Relaxed crystal structures

HfTi2N (C2/m), relaxed in r2SCAN:
{"group": "C2/m", "cell": {"a": 16.066, "b": 3.015, "c": 7.089, "beta": 136.3}, "sites": [["Hf", "4i", 0.1949, 0, 0.2467], ["Ti", "4i", 0.8747, 0, 0.2633], ["Ti", "4i", 0.5282, 0, 0.2455], ["N", "2a", 0, 0, 0], ["N", "2d", 0, 0.5, 0.5]]}

Hf2Ti3C4 (C2/m), relaxed in r2SCAN:
{"group": "C2/m", "cell": {"a": 10.582, "b": 3.192, "c": 7.789, "beta": 122.06}, "sites": [["Ti", "4i", 0.3872, 0, 0.6175], ["Ti", "2a", 0, 0, 0], ["Hf", "4i", 0.1936, 0, 0.7977], ["C", "4i", 0.2035, 0, 0.3076], ["C", "4i", 0.4059, 0, 0.1023]]}
